Relaxed surfaces of TlGaAs2 (I-42d)

Miller indices refer to the conventional cell with roughly a = 6.0 Å, c = 11.8 Å. A slab's termination, or an adsorbate's site, needn't be the most stable one. Unless it was free, the lattice is the bulk crystal's, which may come from another functional.

A (101) slab (24 As, 12 Ga and 12 Tl atoms), relaxed in r2SCAN+rVV10:
48
Lattice="5.9514 0 0 0 13.1642 0 0 0 30.3254" pbc="T T F"
As 5.128 11.995 7.548
Tl 1.884 3.101 8.079
As 4.352 7.122 8.43
Tl 5.667 9.487 8.393
As 1.088 0.172 8.517
Ga 3.135 11.97 9.199
As 4.643 3.187 9.61
Ga 5.632 5.436 9.605
As 1.934 9.885 9.87
Ga 3.081 7.811 10.442
Ga 0.007 1.219 10.514
As 1.615 5.895 10.968
As 4.383 12.651 11.193
Tl 3.118 3.759 11.794
Tl 0.096 10.6 11.791
As 4.382 8.515 12.427
As 1.325 1.887 12.501
Tl 0.092 6.528 13.129
Tl 2.963 13.108 13.378
As 4.533 4.457 13.986
As 1.499 10.988 14.051
Ga 3.06 9.127 14.415
Ga 0.066 2.585 14.499
As 1.803 7.121 15.094
As 4.779 0.59 15.231
Ga 3.042 5.126 15.826
Ga 0.084 11.749 15.91
As 1.557 3.254 16.339
As 4.475 9.888 16.274
Tl 5.938 7.768 16.947
Tl 3.068 1.183 17.196
As 4.301 5.824 17.824
As 1.407 12.36 17.898
Tl 0.142 3.952 18.531
Tl 3.071 10.275 18.534
As 1.407 8.225 19.132
As 4.591 1.816 19.357
Ga 2.982 6.492 19.812
Ga 0.106 13.065 19.883
As 4.91 10.991 20.455
Ga 2.657 2.275 20.72
As 1.667 4.524 20.716
Ga 0.159 8.906 21.126
As 4.064 7.539 21.808
As 1.376 0.589 21.895
Tl 2.691 11.389 21.932
Tl 4.859 4.61 22.246
As 2.152 8.88 22.778

A (101) slab (12 As, 6 Ga and 6 Tl atoms), relaxed in r2SCAN+rVV10 with the first 10 atoms held:
24
Lattice="5.9514 0 0 -2.9757 6.5821 0 0 0 29.6618" pbc="T T F"
Tl 2.976 3.892 11.845
As 1.287 1.91 12.508
Tl 0 6.51 13.172
As -1.488 4.437 14.015
Ga 0 2.546 14.499
As 4.665 0.564 15.163
Ga 2.976 5.165 15.826
As 1.488 3.274 16.311
Tl 2.976 1.201 17.153
As -1.689 5.801 17.817
As 2.15 5.526 7.426
Tl 2.551 2.833 8.125
As 1.081 0.17 8.536
Ga 0.162 5.297 9.074
As -1.157 3.246 9.804
Ga -0.007 1.193 10.524
As 1.417 5.975 11.063
Tl 0.059 3.88 18.516
As 4.516 1.727 19.293
Ga 3.014 6.393 19.877
As 1.649 4.466 20.638
Ga 2.587 2.223 20.662
As 1.26 0.628 21.817
Tl -0.925 4.337 22.121

A (110) slab (12 As, 6 Ga and 6 Tl atoms), relaxed in r2SCAN+rVV10:
24
Lattice="7.2235 0 0 -2.3202 6.8407 0 0 0 25.2049" pbc="T T F"
As -1.26 5.872 6.94
As 3.662 2.795 7.213
Tl 3.332 0.183 7.76
Ga 5.848 3.644 7.849
As 0.202 2.611 9.35
Ga 2.559 3.36 9.34
Tl -2.258 6.759 9.307
As 2.486 5.801 9.644
As 3.631 2.383 11.357
Tl -1.098 3.364 11.625
As -0.982 6.054 11.613
Ga 1.373 6.773 11.62
Tl 2.514 3.364 13.58
As 2.63 6.054 13.592
Ga -2.239 6.773 13.585
As 0.019 2.383 13.848
As -1.125 5.801 15.561
As 3.813 2.611 15.855
Ga -1.053 3.36 15.865
Tl 1.354 6.759 15.898
Tl 6.943 0.183 17.445
Ga 2.236 3.644 17.356
As 0.05 2.795 17.992
As 2.352 5.872 18.264

A (001) slab (24 As, 12 Ga and 12 Tl atoms), relaxed in r2SCAN+rVV10:
48
Lattice="5.9514 0 0 0 11.9027 0 0 0 32.0132" pbc="T T F"
As 0.754 5.002 7.193
As 5.115 6.917 7.189
Tl 3.876 1.099 8.375
Tl 2.941 5.955 8.594
Ga 0.215 3.556 9.072
Ga 5.685 8.374 9.058
As 1.29 1.487 9.839
As 4.581 10.422 9.836
As 4.389 4.464 10.372
As 1.459 7.409 10.379
Ga 5.933 11.856 11.371
Tl 2.753 2.797 11.725
Ga 5.893 5.942 11.673
Tl 3.072 9.12 11.664
As 4.48 1.202 13.004
As 1.427 10.706 13.037
As 1.383 4.613 13.14
As 4.448 7.295 13.112
Ga 2.97 0.008 14.518
Ga 2.922 5.952 14.512
Tl 0.011 8.967 14.543
Tl 5.854 2.916 14.586
As 1.677 1.473 16.006
As 4.181 4.464 16.007
As 1.677 7.454 16.007
As 4.228 10.415 16.007
Tl 5.854 6.011 17.427
Ga 2.922 2.975 17.502
Ga 2.97 8.919 17.496
Tl 0.011 11.863 17.47
As 4.448 1.632 18.901
As 1.383 4.314 18.873
As 4.48 7.725 19.009
As 1.427 10.123 18.976
Ga 5.893 2.985 20.34
Tl 2.753 6.13 20.288
Tl 3.072 11.71 20.35
Ga 5.933 8.974 20.642
As 1.459 1.518 21.634
As 4.389 4.463 21.641
As 1.29 7.44 22.175
As 4.581 10.408 22.178
Ga 0.215 5.371 22.941
Ga 5.685 0.553 22.955
Tl 2.941 2.973 23.419
Tl 3.876 7.828 23.638
As 5.115 2.01 24.824
As 0.754 3.925 24.821

A (102) slab (20 As, 10 Ga and 10 Tl atoms), relaxed in r2SCAN+rVV10:
40
Lattice="5.9514 0 0 0 16.7198 0 0 0 23.0415" pbc="T T F"
As 4.448 2.333 6.955
As 4.594 6.266 7.089
As 4.182 14.606 7.095
As 4.326 10.192 7.243
Tl 5.622 0.051 7.691
Ga 5.649 4.23 7.839
Tl 5.638 12.464 7.75
Ga 5.658 8.284 7.891
Tl 3.139 2.076 9.335
Ga 3.137 14.597 9.324
Tl 3.118 6.244 9.371
As 1.597 8.459 9.367
Ga 3.107 10.403 9.371
As 1.818 12.506 9.374
As 1.432 4.154 9.511
As 1.641 16.555 9.498
Tl 0.09 12.498 11.448
As 4.548 14.739 11.362
Ga 0.133 16.675 11.446
As 4.76 2.033 11.521
As 4.343 10.393 11.521
Ga 0.133 4.112 11.596
Tl 0.09 8.289 11.593
As 4.548 6.047 11.68
As 1.641 4.231 13.544
As 1.432 16.632 13.53
Tl 3.139 1.99 13.707
Ga 3.137 6.189 13.718
As 1.818 8.281 13.668
Ga 3.107 10.383 13.671
As 1.597 12.327 13.674
Tl 3.118 14.543 13.671
Ga 5.658 12.502 15.15
Ga 5.649 16.557 15.202
Tl 5.638 8.323 15.291
Tl 5.622 4.015 15.351
As 4.326 10.594 15.798
As 4.182 6.18 15.947
As 4.594 14.52 15.953
As 4.448 1.733 16.086
